Relaxed surfaces of Li2Ca2Cu15 (R-3m)

Miller indices refer to the conventional cell with roughly a = 8.5 Å, c = 12.4 Å. A slab's termination, or an adsorbate's site, needn't be the most stable one. Unless it was free, the lattice is the bulk crystal's, which may come from another functional.

A (11-20) slab (12 Ca, 90 Cu and 12 Li atoms), relaxed in r2SCAN:
114
Lattice="6.4269 0 0 2.9553 18.9656 0 0 0 27.8459" pbc="T T F"
Cu 3.207 0.006 7.54
Li 0.753 1.003 7.532
Li 8.623 17.964 7.535
Ca 2.798 3.439 7.598
Ca 6.58 15.523 7.583
Cu 5.986 3.302 7.682
Cu 3.388 15.661 7.669
Cu 4.714 1.444 8.746
Cu 4.671 17.517 8.745
Cu 3.387 7.918 9.101
Cu 5.991 11.04 9.106
Cu 7.124 4.765 9.324
Cu 2.256 14.194 9.306
Cu 2.338 0.898 9.609
Cu 1.145 7.123 9.648
Cu 8.237 11.833 9.642
Cu 7.038 18.065 9.603
Cu 6.793 2.372 9.683
Cu 4.799 3.875 9.697
Cu 3.025 5.595 9.683
Cu 5.616 8.675 9.676
Cu 3.764 10.279 9.668
Cu 6.357 13.365 9.665
Cu 4.579 15.084 9.679
Cu 2.586 16.588 9.674
Cu 2.954 18.961 10.043
Cu 7.903 9.479 10.051
Cu 5.361 6.258 10.34
Cu 4.025 12.697 10.319
Cu 2.443 3.316 10.514
Cu 6.932 15.649 10.492
Cu 1.241 1.485 11.782
Ca 4.447 1.474 11.766
Li 6.413 3.845 11.814
Cu 3.964 4.767 11.804
Li 1.481 5.655 11.776
Ca 3.454 8.028 11.838
Cu 6.67 7.97 11.778
Ca 5.929 10.933 11.845
Cu 2.72 10.986 11.772
Li 7.904 13.303 11.755
Cu 5.418 14.196 11.781
Li 2.964 15.12 11.796
Ca 4.932 17.485 11.772
Cu 8.135 17.477 11.775
Cu 3.92 12.786 13.03
Cu 2.466 3.311 13.087
Cu 5.459 6.184 13.065
Cu 6.919 15.645 13.054
Cu 6.421 -0.001 13.466
Cu 1.483 9.483 13.51
Cu 2.332 0.873 13.918
Cu 0.369 2.371 13.923
Cu 4.834 3.868 13.928
Cu 3.081 5.625 13.932
Cu 1.118 7.112 13.925
Cu 5.579 8.606 13.936
Cu 3.814 10.369 13.934
Cu 1.847 11.853 13.923
Cu 6.307 13.338 13.912
Cu 4.542 15.101 13.91
Cu 9.003 16.595 13.921
Cu 7.04 18.082 13.914
Cu 8.638 14.224 14.336
Cu 0.744 4.743 14.38
Cu 4.7 1.43 14.759
Cu 3.202 8.062 14.792
Cu 6.201 10.921 14.816
Cu 4.662 17.523 14.781
Li 0.753 0.896 16.032
Ca 4.192 12.774 16.001
Ca 6.667 15.679 16.008
Cu 6.157 18.94 16.042
Ca 2.718 3.267 16.08
Cu 5.924 3.257 16.064
Cu 1.986 6.23 16.071
Ca 5.189 6.222 16.074
Li 7.157 8.587 16.05
Cu 4.703 9.511 16.065
Li 2.217 10.404 16.091
Cu 7.401 12.721 16.074
Cu 3.451 15.737 16.068
Li 8.64 18.052 16.07
Cu 4.722 1.425 17.332
Cu 3.19 8.058 17.354
Cu 6.096 11.01 17.527
Cu 4.76 17.449 17.505
Cu 0.74 4.746 17.803
Cu 2.218 14.228 17.795
Cu 2.367 0.866 18.149
Cu 0.373 2.369 18.163
Cu 4.828 3.844 18.237
Cu 3.083 5.642 18.243
Cu 7.535 7.119 18.172
Cu 5.542 8.623 18.167
Cu 3.764 10.342 18.181
Cu 1.884 11.874 18.204
Cu 6.357 13.428 18.177
Cu 4.505 15.032 18.17
Cu 8.976 16.584 18.198
Cu 7.096 18.112 18.163
Cu 7.865 9.513 18.54
Cu 2.997 18.942 18.522
Cu 4.13 12.667 18.74
Cu 6.734 15.789 18.745
Cu 2.452 3.297 19.1
Cu 5.451 6.19 19.1
Ca 4.368 1.303 20.248
Cu 1.18 1.44 20.164
Cu 6.734 8.046 20.177
Li 6.413 3.738 20.314
Cu 3.958 4.735 20.306
Li 1.498 5.743 20.311
Ca 3.541 8.184 20.263
